Relaxed point defects in Bi2TeO6 (Cmce)

Each is one defect in a periodic cell, named by the atoms that it adds and removes. Nearby atoms may have rearranged, and its site needn't be the most stable one. Unless it was free, the lattice is the bulk crystal's, which may come from another functional.

Be in place of one Bi atom (BeBi15O48Te8, charge -1), loosely relaxed in r2SCAN:
72
Lattice="2.6933 -8.3323 5.3858 2.6933 -8.3323 -5.3858 8.0799 8.3323 0" pbc="T T T"
Bi 5.18 -5.449 -5.139
O 9.17 -0.277 -4.317
O 6.697 -4.206 -4.013
O 3.799 -8.675 -3.794
O 5.455 -6.505 -3.017
O 7.87 1.824 -3.015
Bi 8.093 -5.526 -2.802
Te 5.388 -8.339 -2.694
Be 2.684 -4.207 -2.718
Te 8.093 -0.002 -2.687
Bi 5.389 -2.868 -2.606
Bi 10.715 -2.95 -2.624
O 5.432 -10.178 -2.367
O 8.217 -1.844 -2.347
O 6.992 -8.02 -1.593
O 4.309 0.329 -1.645
O 9.651 0.434 -1.581
O 3.909 -4.118 -1.456
O 1.434 -4.095 -1.447
O 6.709 -12.47 -1.338
O 6.703 -4.186 -1.349
O 9.422 -4.223 -1.347
O 12.116 -4.158 -1.338
O 6.75 4.169 -1.341
O 4.314 -7.983 -1.066
O 9.663 -7.884 -1.111
O 6.992 0.293 -1.065
O 8.206 -10.192 -0.397
O 10.816 -1.845 -0.424
O 8.144 6.537 -0.351
O 5.411 -1.873 -0.341
Bi 5.357 -11.147 -0.103
Bi 8.094 -2.971 -0.076
Bi 5.334 5.377 -0.06
Te 5.395 -16.621 -0.006
Te 8.101 -8.365 -0.003
Bi 5.334 -5.474 0.005
Bi 2.694 -2.859 -0.048
Te 5.376 -0.032 0.001
Te 10.763 -0.016 -0.022
Bi 8.173 2.86 -0.014
O 5.373 -14.784 0.296
Bi 10.981 -5.462 0.257
O 5.321 1.8 0.343
O 7.939 -6.553 0.406
O 2.632 -6.536 0.426
O 6.532 -8.844 1.11
O 9.2 -0.47 1.107
O 3.774 -0.397 1.071
O 4.045 -4.204 1.322
O 6.741 -4.235 1.331
O 6.734 4.081 1.316
O 9.435 4.125 1.319
O 6.618 -12.39 1.444
O 9.46 -4.202 1.362
O 4.141 -12.398 1.454
O 3.822 -8.796 1.554
O 9.219 -8.78 1.579
O 6.467 -0.42 1.611
O 5.343 -6.551 2.23
O 8.017 1.801 2.232
Bi 2.697 -5.462 2.636
Bi 8.073 -5.506 2.614
Te 5.397 -8.37 2.662
Te 8.072 -0.01 2.679
Bi 5.422 -2.923 2.773
Bi 10.734 -2.841 2.783
O 5.423 -10.2 3.075
O 8.105 -1.838 3.096
O 9.666 0.391 3.758
O 6.716 -4.208 4.049
O 4.299 -7.936 4.245

Be in place of one Bi atom (BeBi15O48Te8, charge +1), loosely relaxed in r2SCAN:
72
Lattice="2.6933 -8.3323 5.3858 2.6933 -8.3323 -5.3858 8.0799 8.3323 0" pbc="T T T"
Bi 5.471 -5.447 -5.205
O 9.12 -0.4 -4.265
O 4.152 -4.086 -3.993
O 6.86 -4.138 -4.019
O 3.774 -8.763 -3.843
Be 2.874 -4.529 -3.259
O 5.344 -6.504 -3.056
O 7.899 1.817 -3.062
Bi 8.187 -5.512 -2.766
Te 5.3 -8.319 -2.69
Bi 5.701 -2.72 -2.743
Te 8.038 -0.001 -2.686
Bi 10.842 -2.957 -2.58
O 5.351 -10.184 -2.392
O 7.956 -1.859 -2.34
O 2.627 -1.787 -2.177
O 2.906 -4.458 -1.677
O 6.886 -7.991 -1.576
O 9.589 0.307 -1.572
O 4.198 0.473 -1.59
O 4.128 -12.495 -1.324
O 9.446 -4.209 -1.342
O 1.52 -4.105 -1.277
O 6.649 -4.133 -1.332
O 6.97 4.183 -1.344
O 9.551 -7.902 -1.103
O 6.897 0.386 -1.089
O 4.239 -8.017 -1.048
O 8.039 -10.192 -0.369
O 5.27 -1.839 -0.442
O 8.063 6.575 -0.426
O 10.756 -1.885 -0.33
Bi 5.555 -11.118 -0.205
Bi 5.624 5.409 -0.076
Te 7.999 -8.354 0.002
Te 13.402 -8.267 0.015
Bi 8.19 -2.965 -0.036
Te 5.311 -0.011 -0.001
Te 10.708 -0.044 0.018
Bi 5.583 -5.567 0.115
Bi 2.788 -2.696 0.136
Bi 8.272 2.781 0.119
Bi 11.075 -5.498 0.179
O 7.827 -6.53 0.419
O 5.241 1.811 0.417
O 5.24 -14.793 0.459
O 2.498 -6.568 0.458
O 6.438 -8.801 1.149
O 3.711 -0.438 1.076
O 4.143 -4.159 1.2
O 9.133 -0.478 1.151
O 6.841 4.069 1.347
O 4.237 -12.465 1.419
O 6.86 -4.268 1.368
O 1.436 -4.163 1.374
O 9.567 -4.171 1.361
O 3.745 -8.759 1.613
O 9.11 -8.739 1.591
O 6.42 -0.468 1.573
O 5.241 -6.503 2.233
O 7.872 1.798 2.254
Bi 2.869 -5.454 2.601
Te 5.324 -8.324 2.715
Bi 8.3 -5.487 2.669
Bi 10.941 -2.829 2.682
Te 8.001 -0.014 2.696
Bi 5.631 -2.911 2.783
O 8.02 -1.84 3.116
O 9.53 0.484 3.828
O 4.153 -4.144 3.991
O 6.895 -4.183 4.074
O 4.175 -7.796 4.252

Be in place of one Bi atom (BeBi15O48Te8, charge +3), loosely relaxed in r2SCAN:
72
Lattice="2.6933 -8.3323 5.3858 2.6933 -8.3323 -5.3858 8.0799 8.3323 0" pbc="T T T"
Te 2.756 -8.224 -5.343
O 9.308 -0.38 -4.246
O 9.296 -4.242 -3.991
O 6.636 -4.108 -4.028
O 3.978 -8.788 -3.866
Be 2.637 -5.116 -3.742
O 5.507 -6.498 -3.052
O 7.952 1.821 -3.081
Bi 5.24 -2.828 -2.809
Bi 7.834 -5.471 -2.699
Te 8.168 0.029 -2.667
Te 5.472 -8.306 -2.644
Bi 10.469 -2.872 -2.58
O 5.526 -10.188 -2.405
O 8.256 -1.82 -2.29
O 2.272 -5.006 -2.061
O 2.832 -1.785 -2.037
O 9.751 0.419 -1.554
O 7.06 -8.016 -1.545
O 4.339 0.495 -1.531
O 6.652 -12.501 -1.367
O 3.153 -4.323 -1.383
O 6.41 -4.138 -1.367
O 11.969 -4.14 -1.393
O 9.207 -4.16 -1.292
O 6.838 4.245 -1.301
O 9.743 -7.958 -1.075
O 4.406 -8.012 -1.046
O 7.088 0.36 -1.047
O 5.506 -1.823 -0.417
O 10.924 -1.843 -0.36
O 8.298 6.608 -0.427
O 8.244 -10.219 -0.34
Bi 5.188 -11.138 -0.168
Bi 7.771 -2.865 -0.092
Te 2.765 -8.335 0.015
Te 5.48 -0.004 0.01
Bi 7.929 -13.781 0.065
Te 8.152 -8.389 0.057
Bi 10.586 -5.432 0.138
Bi 7.848 2.799 0.116
Bi 5.208 -5.523 0.185
Bi 2.498 -2.467 0.31
O 8.077 -6.552 0.422
O 5.552 1.826 0.437
O 2.82 -6.536 0.47
O 5.491 -14.75 0.594
O 3.908 -0.41 1.117
O 6.617 -8.871 1.217
O 9.339 -0.451 1.206
O 9.314 4.251 1.165
O 6.641 -4.261 1.347
O 12.119 -4.214 1.294
O 3.954 -4.073 1.269
O 6.625 -12.54 1.365
O 9.318 -4.094 1.384
O 3.93 -8.824 1.616
O 9.286 -8.849 1.618
O 6.62 -0.471 1.623
O 5.485 -6.521 2.244
O 8.121 1.859 2.293
Bi 7.998 -5.484 2.649
Bi 2.483 -5.371 2.562
Te 5.447 -8.343 2.743
Bi 10.46 -2.679 2.662
Te 8.147 0.04 2.73
Bi 5.31 -2.892 2.807
O 8.38 -1.797 3.141
O 9.714 0.572 3.892
O 6.745 -4.156 4.042
O 4.31 -7.749 4.283
Bi 7.994 -2.88 5.369

Be in place of one Bi atom (BeBi15O48Te8, charge +2, atomic moments summing to 0.9 μB), loosely relaxed in r2SCAN:
72
Lattice="2.6933 -8.3323 5.3858 2.6933 -8.3323 -5.3858 8.0799 8.3323 0" pbc="T T T"
Te 2.748 -8.218 -5.337
O 9.295 -0.385 -4.248
O 9.301 -4.251 -3.999
O 6.619 -4.115 -4.021
O 3.96 -8.762 -3.855
Be 2.604 -5.068 -3.695
O 7.94 1.82 -3.069
O 5.496 -6.495 -3.033
Bi 5.188 -2.862 -2.767
Te 5.463 -8.311 -2.65
Bi 7.833 -5.458 -2.7
Te 8.161 0.023 -2.668
Bi 10.476 -2.858 -2.603
O 5.533 -10.191 -2.428
O 8.252 -1.828 -2.302
O 2.809 -1.78 -2.072
O 2.383 -4.944 -1.98
O 9.743 0.409 -1.559
O 7.053 -8.029 -1.547
O 4.335 0.49 -1.528
O 6.647 -12.505 -1.356
O 3.341 -4.212 -1.367
O 6.424 -4.138 -1.357
O 11.968 -4.13 -1.44
O 9.219 -4.145 -1.308
O 6.849 4.237 -1.308
O 9.729 -7.961 -1.083
O 4.407 -8.037 -1.043
O 7.084 0.322 -1.036
O 5.462 -1.836 -0.397
O 10.905 -1.848 -0.368
O 8.287 6.624 -0.441
O 8.251 -10.22 -0.34
Bi 5.164 -11.149 -0.169
Bi 7.788 -2.866 -0.099
Te 2.759 -8.338 0.006
Te 5.467 -0.01 0.013
Bi 7.911 -13.782 0.079
Te 8.148 -8.389 0.057
Bi 10.635 -5.41 0.126
Bi 7.861 2.794 0.109
Bi 5.228 -5.535 0.188
Bi 2.542 -2.514 0.298
O 8.059 -6.557 0.427
O 5.554 1.819 0.438
O 2.811 -6.542 0.461
O 5.456 -14.74 0.612
O 3.898 -0.386 1.116
O 9.328 4.232 1.143
O 6.611 -8.865 1.217
O 9.337 -0.458 1.206
O 6.602 -12.529 1.348
O 12.093 -4.186 1.269
O 3.975 -4.088 1.299
O 6.656 -4.256 1.352
O 9.325 -4.093 1.37
O 3.921 -8.822 1.61
O 9.277 -8.843 1.618
O 6.611 -0.483 1.62
O 5.474 -6.519 2.259
O 8.114 1.843 2.279
Bi 8.018 -5.477 2.634
Bi 2.499 -5.382 2.559
Te 5.438 -8.336 2.747
Bi 10.489 -2.71 2.651
Te 8.143 0.027 2.732
Bi 5.313 -2.915 2.811
O 8.371 -1.805 3.145
O 9.693 0.578 3.898
O 6.743 -4.167 4.054
O 4.288 -7.73 4.278
Bi 7.99 -2.888 5.363
